Relaxed structures: P-3m1 La2O2S(0001) on F-43m InP(111)A

4 cells of La2O2S(0001) on 4 of InP(111)A, with [2-1-10] along [10-1]; the film is strained by +3.0% and +3.0% in the plane and −2.5% along its normal. The learned potential PET-MAD placed the film on the substrate, for up to three pairs of terminations. DFT then relaxed up to 6 Å on each side of the interface, with the rest of the substrate held and the rest of the film rigid, and the same atoms of each slab alone.

The interface (28 In, 24 La, 24 O, 28 P and 12 S atoms), relaxed in r2SCAN+rVV10:
116
Lattice="8.3241 0 0 4.162 7.2089 0 0 0 56" pbc="T T F"
In 2.091 1.188 6.648
P 10.403 6.006 7.726
P 4.054 2.339 7.943
P 8.445 2.329 7.934
P 6.247 6.134 7.947
In 6.249 3.601 8.459
In 10.407 3.769 8.87
In 8.472 7.128 8.874
In 12.339 7.119 8.87
P 6.243 3.603 11.154
P 2.084 3.61 11.399
P 4.159 7.205 11.398
P 8.328 7.207 11.4
In 2.081 1.202 12.167
In 6.243 1.202 12.167
In 4.162 4.806 12.167
In 8.324 4.806 12.167
P 2.081 1.202 14.716
P 6.243 1.202 14.716
P 4.162 4.806 14.716
P 8.324 4.806 14.716
In 4.162 2.403 15.566
In 8.324 2.403 15.566
In 6.243 6.007 15.566
In 10.405 6.007 15.566
P 4.162 2.403 18.114
P 8.324 2.403 18.114
P 6.243 6.007 18.114
P 10.405 6.007 18.114
In 0 0 18.964
In 4.162 0 18.964
In 2.081 3.604 18.964
In 6.243 3.604 18.964
P 0 0 21.513
P 4.162 0 21.513
P 2.081 3.604 21.513
P 6.243 3.604 21.513
In 2.081 1.202 22.362
In 6.243 1.202 22.362
In 4.162 4.806 22.362
In 8.324 4.806 22.362
P 2.07 1.194 24.9
P 6.256 1.198 24.9
P 4.166 4.818 24.9
P 8.332 4.81 24.937
In 4.161 2.402 25.674
In 8.324 2.392 25.795
In 6.234 6.013 25.795
In 10.425 6.018 25.801
P 4.155 2.398 28.241
P 8.317 2.125 28.341
P 6 6.138 28.342
P 10.678 6.164 28.348
In 6.362 3.672 28.696
In 10.277 3.686 28.695
In 8.332 7.056 28.695
O 4.168 0.026 30.898
O 2.106 3.594 30.898
O 6.222 3.591 30.9
O 0.007 0.002 31.217
La 4.164 2.403 31.448
La 8.327 2.324 31.464
La 6.177 6.047 31.464
La 10.48 6.049 31.466
S 8.327 4.806 33.33
S 2.119 1.222 33.359
S 6.211 1.222 33.359
S 4.165 4.766 33.359
La 0.002 0 35.25
La 2.082 3.605 35.248
La 6.247 3.605 35.248
La 8.326 7.207 35.248
O 4.165 2.403 35.858
O 8.327 2.403 35.858
O 6.246 6.008 35.858
O 10.408 6.008 35.858
O 0.003 0 37.602
O 4.165 0 37.602
O 2.084 3.604 37.602
O 6.246 3.604 37.602
La 4.165 2.403 38.214
La 8.327 2.403 38.214
La 6.246 6.008 38.214
La 10.408 6.008 38.214
S 2.084 1.202 40.11
S 6.246 1.202 40.11
S 4.165 4.807 40.11
S 8.327 4.807 40.11
La 0.003 0 42.006
La 4.165 0 42.006
La 2.084 3.605 42.006
La 6.246 3.605 42.006
O 4.165 2.403 42.617
O 8.327 2.403 42.617
O 6.246 6.008 42.617
O 10.408 6.008 42.617
O 0.003 0 44.362
O 4.165 0 44.362
O 2.084 3.604 44.362
O 6.246 3.604 44.362
La 4.157 2.408 44.972
La 8.319 2.408 44.972
La 6.238 6.012 44.972
La 10.4 6.012 44.972
S 2.077 1.203 46.892
S 6.239 1.203 46.892
S 4.158 4.807 46.892
S 8.32 4.807 46.892
La 4.157 0.005 48.815
La 8.319 0.005 48.815
La 6.238 3.609 48.815
La 10.4 3.609 48.815
O 4.158 2.408 49.344
O 8.32 2.408 49.344
O 6.239 6.012 49.344
O 10.401 6.012 49.344

The strained slab of P-3m1 La2O2S(0001) alone (24 La, 24 O and 12 S atoms), relaxed in r2SCAN+rVV10:
60
Lattice="8.3241 0 0 4.162 7.2089 0 0 0 32" pbc="T T F"
O 2.085 3.596 6.805
O 6.243 3.601 6.805
O 8.322 7.202 6.805
O 12.481 7.206 6.805
La 4.159 2.402 7.33
La 8.323 2.398 7.331
La 6.245 6.003 7.331
La 10.406 6.006 7.331
S 2.081 1.197 9.235
S 6.243 1.198 9.235
S 4.162 4.803 9.235
S 8.325 4.802 9.235
La 2.081 3.601 11.131
La 6.243 3.6 11.131
La 4.163 7.205 11.131
La 8.324 7.205 11.131
O 4.164 2.4 11.748
O 8.326 2.4 11.748
O 6.245 6.005 11.748
O 10.408 6.005 11.748
O 2.084 3.602 13.493
O 6.246 3.602 13.493
O 4.165 7.206 13.493
O 8.327 7.206 13.493
La 4.165 2.401 14.104
La 8.327 2.401 14.104
La 6.246 6.005 14.104
La 10.408 6.005 14.104
S 2.083 1.199 16
S 6.245 1.199 16
S 4.164 4.804 16
S 8.326 4.804 16
La 2.083 3.602 17.896
La 6.245 3.602 17.896
La 4.165 7.206 17.896
La 8.327 7.206 17.896
O 4.164 2.4 18.508
O 8.326 2.4 18.508
O 6.245 6.005 18.508
O 10.408 6.005 18.508
O 2.084 3.602 20.252
O 6.246 3.602 20.252
O 4.165 7.206 20.252
O 8.327 7.206 20.252
La 4.156 2.405 20.862
La 8.318 2.405 20.862
La 6.237 6.009 20.862
La 10.399 6.009 20.862
S 2.077 1.2 22.782
S 6.239 1.2 22.782
S 4.158 4.804 22.782
S 8.32 4.804 22.782
La 4.157 0.002 24.706
La 8.319 0.002 24.706
La 6.238 3.606 24.706
La 10.4 3.606 24.706
O 4.157 2.405 25.235
O 8.319 2.405 25.235
O 6.239 6.01 25.235
O 10.4 6.01 25.235

The interface (28 In, 24 La, 24 O, 28 P and 12 S atoms), relaxed in r2SCAN+rVV10:
116
Lattice="8.3241 0 0 4.162 7.2089 0 0 0 57.6" pbc="T T F"
P 4.209 2.432 7.273
P 8.28 2.431 7.27
P 6.242 5.951 7.27
In 6.245 3.604 8.346
In 0.385 0.223 8.371
In 3.786 0.215 8.364
In 2.081 3.165 8.37
P 6.245 3.603 10.907
P 10.407 3.626 10.88
P 8.344 7.197 10.879
P 12.468 7.197 10.881
In 2.082 1.201 11.746
In 6.243 1.217 11.731
In 4.178 4.798 11.731
In 8.311 4.798 11.73
P 2.081 1.202 14.287
P 6.243 1.202 14.287
P 4.162 4.806 14.287
P 8.324 4.806 14.287
In 4.162 2.403 15.136
In 8.324 2.403 15.136
In 6.243 6.007 15.136
In 10.405 6.007 15.136
P 4.162 2.403 17.685
P 8.324 2.403 17.685
P 6.243 6.007 17.685
P 10.405 6.007 17.685
In 0 0 18.535
In 4.162 0 18.535
In 2.081 3.604 18.535
In 6.243 3.604 18.535
P 0 0 21.083
P 4.162 0 21.083
P 2.081 3.604 21.083
P 6.243 3.604 21.083
In 2.081 1.202 21.933
In 6.243 1.202 21.933
In 4.162 4.806 21.933
In 8.324 4.806 21.933
P 2.081 1.202 24.482
P 6.243 1.202 24.482
P 4.162 4.806 24.482
P 8.324 4.806 24.482
In 4.174 2.408 25.327
In 8.309 2.409 25.336
In 6.242 5.999 25.26
In 10.404 6.019 25.416
P 6.245 5.665 27.726
P 4.287 2.439 27.881
P 8.198 2.421 27.895
P 10.404 6.084 28.113
In 2.076 3.546 28.216
In 0.257 0.004 28.563
In 3.903 0.02 28.555
In 6.241 3.554 29.429
P 6.238 7.173 30.451
O 2.059 0.752 31.931
O 6.221 0.603 31.956
O 4.065 4.153 32.053
O 8.38 4.154 32.059
La 4.256 1.849 32.414
La 8.185 1.85 32.413
La 6.218 5.2 32.541
La 10.38 5.378 32.486
S 2.059 2.948 34.388
S 6.22 2.915 34.382
S 4.149 6.592 34.351
S 8.29 6.592 34.351
La 2.058 0.566 36.243
La 6.22 0.545 36.262
La 4.126 4.162 36.261
La 8.314 4.162 36.261
O 4.138 1.758 36.871
O 8.3 1.758 36.871
O 6.219 5.363 36.871
O 10.381 5.363 36.871
O 2.058 0.557 38.615
O 6.219 0.557 38.615
O 4.138 4.162 38.615
O 8.3 4.162 38.615
La 4.139 1.758 39.227
La 8.301 1.758 39.227
La 6.22 5.363 39.227
La 10.382 5.363 39.227
S 2.057 2.959 41.123
S 6.219 2.959 41.123
S 4.138 6.564 41.123
S 8.3 6.564 41.123
La 2.057 0.557 43.018
La 6.219 0.557 43.018
La 4.138 4.161 43.018
La 8.3 4.161 43.018
O 4.138 1.758 43.63
O 8.3 1.758 43.63
O 6.219 5.363 43.63
O 10.381 5.363 43.63
O 2.058 0.557 45.375
O 6.219 0.557 45.375
O 4.138 4.162 45.375
O 8.3 4.162 45.375
La 4.13 1.754 45.985
La 8.292 1.754 45.985
La 6.211 5.358 45.985
La 10.373 5.358 45.985
S 2.051 2.959 47.905
S 6.213 2.959 47.905
S 4.132 6.563 47.905
S 8.294 6.563 47.905
La 2.05 0.552 49.828
La 6.212 0.552 49.828
La 4.131 4.157 49.828
La 8.293 4.157 49.828
O 4.131 1.754 50.357
O 8.293 1.754 50.357
O 6.212 5.358 50.357
O 10.374 5.358 50.357
